Relaxed structures: In0.25Al0.5625Ga0.1875As/Al0.625Ga0.375As on GaAs(001)

Each layer is strained to the substrate's lattice, and an alloy is one quasirandom cell.

A superlattice of the two layers (Al29As48Ga12In7), relaxed in r2SCAN:
96
Lattice="7.9917 0 0 0 7.9917 0 0 0 34.6362" pbc="T T T"
Al 3.999 4.03 0.735
Ga 7.987 4.04 0.729
Al 4.001 7.959 0.739
In 7.99 7.969 0.732
As 1.998 4.09 2.138
As 5.994 4.093 2.158
As 2.096 7.905 2.229
As 5.901 7.902 2.246
In 2.01 2.025 3.714
In 5.984 2.024 3.726
Al 2.008 5.975 3.68
Ga 5.984 5.976 3.722
As 0.024 5.999 5.129
As 3.969 5.976 5.143
As 0.005 1.997 5.338
As 3.992 1.998 5.36
Ga 0.019 4.049 6.643
Al 3.977 4.041 6.636
Al 3.974 7.932 6.645
Al 0.02 7.942 6.65
As 5.98 4.106 7.998
As 5.992 7.877 8.017
As 2.016 4.01 8.089
As 1.998 7.98 8.113
Al 2.017 2.014 9.531
In 5.972 2.008 9.521
Al 2.014 5.981 9.523
Al 5.977 5.979 9.522
As 7.991 5.908 10.877
As 0.094 2.091 11.012
As 3.995 5.993 10.963
As 3.898 1.991 11.1
Al 3.979 4.04 12.442
Ga 0.013 4.052 12.445
In 0.017 7.947 12.465
Al 3.978 7.94 12.455
As 5.99 4.088 13.843
As 2 4.115 13.875
As 5.893 7.898 13.943
As 2.103 7.878 13.981
In 2.013 2.029 15.419
In 5.979 2.025 15.418
Ga 5.976 5.966 15.415
Al 2.009 5.967 15.452
As 3.999 5.969 16.887
As 7.982 5.985 16.852
As 7.99 1.998 17.03
As 3.997 2.011 17.063
Al 7.986 4.031 18.348
Al 7.986 7.949 18.342
Ga 4 4.033 18.391
Al 4 7.949 18.355
As 1.985 4.019 19.78
As 6.006 4.016 19.789
As 1.994 7.962 19.763
As 5.997 7.966 19.771
Al 1.995 1.993 21.162
Al 5.996 1.993 21.169
Al 1.995 5.993 21.21
Al 5.996 5.994 21.212
As 0.001 1.993 22.586
As 3.995 1.995 22.582
As -0.001 5.997 22.616
As 3.996 5.993 22.611
Al 0.004 0.006 24.014
Ga 3.997 0.004 24.016
Ga 0.001 3.989 24.014
Ga 3.995 3.989 24.014
As 1.996 0.002 25.427
As 5.999 0.003 25.424
As 1.998 3.993 25.432
As 5.994 3.993 25.43
Al 1.995 1.994 26.834
Ga 5.995 1.995 26.841
Al 1.995 5.996 26.835
Ga 5.995 5.996 26.841
As 3.992 1.984 28.24
As 3.992 6.007 28.249
As 0.003 1.995 28.256
As 0.004 5.997 28.265
Ga 3.998 3.99 29.628
Al 4 0.007 29.679
Al 7.991 0.007 29.681
Al 7.99 3.99 29.668
As 2.001 0.016 31.1
As 5.994 0.014 31.1
As 2.019 3.985 31.06
As 5.974 3.986 31.06
Al 2.024 2.02 32.52
Al 5.972 2.019 32.515
Al 2.023 5.979 32.469
Al 5.971 5.978 32.469
As 0 5.906 33.814
As 7.99 2.101 33.887
As 3.998 5.995 33.913
As 4.002 1.999 33.986
